Relaxed structures from a DFT study of a free-standing (-111) film of 5 cation layers cut from monoclinic (P21/c) ZrO2; with 1 × (O replaced by 2 Cl) on each face per 44 Å² cell

They can include metastable forms, forms that only their symmetry keeps from distorting, and reference structures, such as a clean host or a free molecule. Many lattices were held, and may come from another functional. Learned potentials proposed many of the starting structures, and made any amorphous part.

A film (4 Cl, 38 O and 20 Zr atoms), relaxed in r2SCAN+rVV10:
62
Lattice="6.7597 0 0 3.2553 6.5656 0 0 0 30.9" pbc="T T F"
Cl 5.382 6.105 6.998
Cl 8.427 4.423 7.212
O 5.55 3.499 8.435
O 6.802 0.149 8.736
Zr 3.717 4.538 8.742
O 3.339 2.392 8.759
Zr 5.359 1.542 9.137
Zr 2.04 0.884 9.213
O 7.276 6.544 9.372
Zr 7.04 4.514 9.456
O 7.394 2.361 9.84
O 5.127 5.408 10.06
O 2.343 4.563 10.267
O 5.172 1.952 11.074
O 2.357 1.149 11.41
O 6.911 4.302 11.604
Zr 7.155 2.08 11.948
O 0.169 0.038 12.081
Zr 5.395 5.702 12.216
Zr 8.896 5.033 12.304
O 4.073 4.134 12.488
Zr 3.859 2.092 12.651
O 7.381 6.449 12.95
O 1.89 3.021 13.143
O 5.829 2.228 13.533
O 5.186 6.125 14.21
O 9.132 5.31 14.573
O 3.641 1.876 14.787
Zr 7.155 6.226 15.106
O 6.939 4.19 15.25
Zr 2.139 3.303 15.367
Zr 5.635 2.615 15.533
O 7.594 1.727 15.651
Zr 3.871 6.258 15.795
O 4.132 4.042 16.114
O 5.4 0.608 16.327
O 5.841 6.358 16.69
O 1.943 3.69 17.368
O 5.881 2.896 17.758
O 3.645 6.034 17.951
Zr 3.912 3.824 18.249
O 3.697 1.783 18.411
Zr 5.633 0.884 18.596
Zr 2.374 0.215 18.684
O 7.602 5.88 18.819
Zr 7.376 3.836 18.953
O 0.86 1.616 19.297
O 5.415 4.768 19.49
O 2.6 3.966 19.827
O 5.43 1.357 20.633
O 2.646 0.511 20.84
O 7.138 3.557 21.061
Zr 0.734 1.405 21.445
O 3.752 5.94 21.527
Zr 5.732 5.035 21.687
Zr 2.412 4.377 21.764
O 4.434 3.527 22.142
Zr 4.057 1.381 22.158
O 7.73 5.77 22.165
O 2.224 2.42 22.466
Cl 6.106 1.496 23.687
Cl 5.645 6.378 23.902
